Relaxed structures from a DFT study of CHCHCCO adsorbed on Ir(111)

They can include metastable forms and reference structures, such as a clean host or a free molecule. Learned potentials proposed many of the starting structures, and made any amorphous part.

A slab (C4H2Ir96O), relaxed in rev-vdW-DF2 with the first 64 atoms held:
103
Lattice="10.9144 0 0 -5.4572 9.4522 0 0 0 27.5" pbc="T T F"
Ir 1.364 0.788 6
Ir 4.093 0.788 6
Ir 6.822 0.788 6
Ir 9.55 0.788 6
Ir 0 3.151 6
Ir 2.729 3.151 6
Ir 5.457 3.151 6
Ir 8.186 3.151 6
Ir -1.364 5.514 6
Ir 1.364 5.514 6
Ir 4.093 5.514 6
Ir 6.822 5.514 6
Ir -2.729 7.877 6
Ir 0 7.877 6
Ir 2.729 7.877 6
Ir 5.457 7.877 6
Ir 0 0 8.228
Ir 2.729 0 8.228
Ir 5.457 0 8.228
Ir 8.186 0 8.228
Ir -1.364 2.363 8.228
Ir 1.364 2.363 8.228
Ir 4.093 2.363 8.228
Ir 6.822 2.363 8.228
Ir -2.729 4.726 8.228
Ir 0 4.726 8.228
Ir 2.729 4.726 8.228
Ir 5.457 4.726 8.228
Ir -4.093 7.089 8.228
Ir -1.364 7.089 8.228
Ir 1.364 7.089 8.228
Ir 4.093 7.089 8.228
Ir 0 1.575 10.456
Ir 2.729 1.575 10.456
Ir 5.457 1.575 10.456
Ir 8.186 1.575 10.456
Ir -1.364 3.938 10.456
Ir 1.364 3.938 10.456
Ir 4.093 3.938 10.456
Ir 6.822 3.938 10.456
Ir -2.729 6.301 10.456
Ir 0 6.301 10.456
Ir 2.729 6.301 10.456
Ir 5.457 6.301 10.456
Ir -4.093 8.665 10.456
Ir -1.364 8.665 10.456
Ir 1.364 8.665 10.456
Ir 4.093 8.665 10.456
Ir 1.364 0.788 12.684
Ir 4.093 0.788 12.684
Ir 6.822 0.788 12.684
Ir 9.55 0.788 12.684
Ir 0 3.151 12.684
Ir 2.729 3.151 12.684
Ir 5.457 3.151 12.684
Ir 8.186 3.151 12.684
Ir -1.364 5.514 12.684
Ir 1.364 5.514 12.684
Ir 4.093 5.514 12.684
Ir 6.822 5.514 12.684
Ir -2.729 7.877 12.684
Ir 0 7.877 12.684
Ir 2.729 7.877 12.684
Ir 5.457 7.877 12.684
Ir 0.003 0 14.909
Ir -1.361 2.356 14.893
Ir 1.367 2.352 14.898
Ir 4.093 2.359 14.899
Ir 6.828 2.358 14.903
Ir -2.73 4.727 14.901
Ir 0.005 4.721 14.893
Ir 2.738 4.726 14.9
Ir 5.463 4.728 14.898
Ir -1.369 7.087 14.902
Ir 1.38 7.089 14.902
Ir 4.119 7.091 14.926
Ir 6.808 7.091 14.923
Ir -2.735 9.446 14.895
Ir 0.002 9.447 14.902
Ir 2.74 9.451 14.895
Ir 2.76 1.573 17.078
Ir 5.469 1.56 17.08
Ir 8.181 1.575 17.074
Ir -1.349 3.943 17.077
Ir 1.377 3.941 17.078
Ir 4.097 3.916 17.071
Ir 6.84 3.912 17.072
Ir -2.692 6.284 17.085
Ir 0.015 6.297 17.078
Ir 2.717 6.287 17.086
Ir -1.362 8.657 17.077
Ir 1.384 8.652 17.076
Ir 0.008 1.632 17.177
Ir 5.475 6.217 17.233
Ir -4.07 8.656 17.152
Ir 4.095 8.661 17.153
C 5.463 8.824 18.75
C 0.019 0.801 19.079
C 5.477 6.457 19.213
C 5.478 7.738 19.702
H 5.482 5.598 19.891
O 0.032 1.387 20.13
H 5.489 7.964 20.776

A slab (C4H2Ir96O), relaxed in rev-vdW-DF2 with the first 64 atoms held:
103
Lattice="10.9144 0 0 -5.4572 9.4522 0 0 0 27.5" pbc="T T F"
Ir 1.364 0.788 6
Ir 4.093 0.788 6
Ir 6.822 0.788 6
Ir 9.55 0.788 6
Ir 0 3.151 6
Ir 2.729 3.151 6
Ir 5.457 3.151 6
Ir 8.186 3.151 6
Ir -1.364 5.514 6
Ir 1.364 5.514 6
Ir 4.093 5.514 6
Ir 6.822 5.514 6
Ir -2.729 7.877 6
Ir 0 7.877 6
Ir 2.729 7.877 6
Ir 5.457 7.877 6
Ir 0 0 8.228
Ir 2.729 0 8.228
Ir 5.457 0 8.228
Ir 8.186 0 8.228
Ir -1.364 2.363 8.228
Ir 1.364 2.363 8.228
Ir 4.093 2.363 8.228
Ir 6.822 2.363 8.228
Ir -2.729 4.726 8.228
Ir 0 4.726 8.228
Ir 2.729 4.726 8.228
Ir 5.457 4.726 8.228
Ir -4.093 7.089 8.228
Ir -1.364 7.089 8.228
Ir 1.364 7.089 8.228
Ir 4.093 7.089 8.228
Ir 0 1.575 10.456
Ir 2.729 1.575 10.456
Ir 5.457 1.575 10.456
Ir 8.186 1.575 10.456
Ir -1.364 3.938 10.456
Ir 1.364 3.938 10.456
Ir 4.093 3.938 10.456
Ir 6.822 3.938 10.456
Ir -2.729 6.301 10.456
Ir 0 6.301 10.456
Ir 2.729 6.301 10.456
Ir 5.457 6.301 10.456
Ir -4.093 8.665 10.456
Ir -1.364 8.665 10.456
Ir 1.364 8.665 10.456
Ir 4.093 8.665 10.456
Ir 1.364 0.788 12.684
Ir 4.093 0.788 12.684
Ir 6.822 0.788 12.684
Ir 9.55 0.788 12.684
Ir 0 3.151 12.684
Ir 2.729 3.151 12.684
Ir 5.457 3.151 12.684
Ir 8.186 3.151 12.684
Ir -1.364 5.514 12.684
Ir 1.364 5.514 12.684
Ir 4.093 5.514 12.684
Ir 6.822 5.514 12.684
Ir -2.729 7.877 12.684
Ir 0 7.877 12.684
Ir 2.729 7.877 12.684
Ir 5.457 7.877 12.684
Ir -1.36 2.354 14.9
Ir 1.372 2.357 14.901
Ir 4.091 2.354 14.909
Ir 6.813 2.36 14.897
Ir -2.728 4.723 14.888
Ir 0.015 4.725 14.896
Ir 2.745 4.731 14.901
Ir 5.458 4.747 14.927
Ir -4.093 7.091 14.911
Ir -1.361 7.091 14.906
Ir 1.38 7.099 14.926
Ir 4.1 7.091 14.881
Ir -5.431 9.436 14.893
Ir -2.735 9.434 14.922
Ir -0.004 9.448 14.886
Ir 2.707 9.448 14.886
Ir 4.06 8.774 17.037
Ir 2.722 1.544 17.089
Ir 5.463 1.549 17.082
Ir 0.014 1.572 17.076
Ir 8.172 1.609 17.076
Ir -1.337 3.919 17.079
Ir 1.396 3.943 17.075
Ir 4.106 3.898 17.079
Ir 6.839 3.913 17.078
Ir -2.662 6.259 17.069
Ir -0.006 6.276 17.084
Ir 2.744 6.289 17.148
Ir -1.345 8.646 17.086
Ir 5.518 6.211 17.219
Ir -4.128 8.651 17.236
Ir 1.357 8.654 17.255
C 3.606 7.597 18.607
C 6.154 7.504 18.836
C 2.299 8.091 19.077
C 4.837 7.052 19.201
H -3.959 7.177 19.512
H 4.746 6.359 20.048
O 1.806 8.204 20.169

A slab (C4H2Ir96O), relaxed in rev-vdW-DF2 with the first 64 atoms held:
103
Lattice="10.9144 0 0 -5.4572 9.4522 0 0 0 27.5" pbc="T T F"
Ir 1.364 0.788 6
Ir 4.093 0.788 6
Ir 6.822 0.788 6
Ir 9.55 0.788 6
Ir 0 3.151 6
Ir 2.729 3.151 6
Ir 5.457 3.151 6
Ir 8.186 3.151 6
Ir -1.364 5.514 6
Ir 1.364 5.514 6
Ir 4.093 5.514 6
Ir 6.822 5.514 6
Ir -2.729 7.877 6
Ir 0 7.877 6
Ir 2.729 7.877 6
Ir 5.457 7.877 6
Ir 0 0 8.228
Ir 2.729 0 8.228
Ir 5.457 0 8.228
Ir 8.186 0 8.228
Ir -1.364 2.363 8.228
Ir 1.364 2.363 8.228
Ir 4.093 2.363 8.228
Ir 6.822 2.363 8.228
Ir -2.729 4.726 8.228
Ir 0 4.726 8.228
Ir 2.729 4.726 8.228
Ir 5.457 4.726 8.228
Ir -4.093 7.089 8.228
Ir -1.364 7.089 8.228
Ir 1.364 7.089 8.228
Ir 4.093 7.089 8.228
Ir 0 1.575 10.456
Ir 2.729 1.575 10.456
Ir 5.457 1.575 10.456
Ir 8.186 1.575 10.456
Ir -1.364 3.938 10.456
Ir 1.364 3.938 10.456
Ir 4.093 3.938 10.456
Ir 6.822 3.938 10.456
Ir -2.729 6.301 10.456
Ir 0 6.301 10.456
Ir 2.729 6.301 10.456
Ir 5.457 6.301 10.456
Ir -4.093 8.665 10.456
Ir -1.364 8.665 10.456
Ir 1.364 8.665 10.456
Ir 4.093 8.665 10.456
Ir 1.364 0.788 12.684
Ir 4.093 0.788 12.684
Ir 6.822 0.788 12.684
Ir 9.55 0.788 12.684
Ir 0 3.151 12.684
Ir 2.729 3.151 12.684
Ir 5.457 3.151 12.684
Ir 8.186 3.151 12.684
Ir -1.364 5.514 12.684
Ir 1.364 5.514 12.684
Ir 4.093 5.514 12.684
Ir 6.822 5.514 12.684
Ir -2.729 7.877 12.684
Ir 0 7.877 12.684
Ir 2.729 7.877 12.684
Ir 5.457 7.877 12.684
Ir 8.197 0.011 14.92
Ir -1.356 2.361 14.905
Ir 1.357 2.366 14.909
Ir 4.094 2.354 14.908
Ir 6.838 2.359 14.896
Ir -2.718 4.715 14.906
Ir 0.004 4.73 14.908
Ir 2.712 4.708 14.907
Ir 5.454 4.711 14.905
Ir -1.358 7.08 14.89
Ir 1.366 7.077 14.903
Ir 4.085 7.079 14.893
Ir 6.827 7.078 14.898
Ir -2.723 9.446 14.902
Ir 0.014 9.448 14.896
Ir 5.457 9.447 14.886
Ir 0.064 1.468 17.142
Ir 2.753 1.544 17.084
Ir 5.503 1.561 17.081
Ir 4.085 3.923 17.087
Ir 6.805 3.929 17.071
Ir -1.425 3.989 17.125
Ir -2.736 6.315 17.067
Ir 2.757 6.286 17.076
Ir 5.466 6.277 17.077
Ir -4.075 8.628 17.08
Ir 4.111 8.599 17.065
Ir -1.341 8.664 17.076
Ir 1.377 8.671 17.081
Ir 8.237 1.554 17.229
Ir 1.386 3.87 17.189
Ir 0.031 6.364 17.196
C 9.779 1.831 18.749
C 0.021 4.111 18.713
C 0.104 5.54 19.095
C -1.033 3.239 19.163
H 9.619 1.076 19.533
H -1.687 3.605 19.967
O 0.185 6.09 20.159
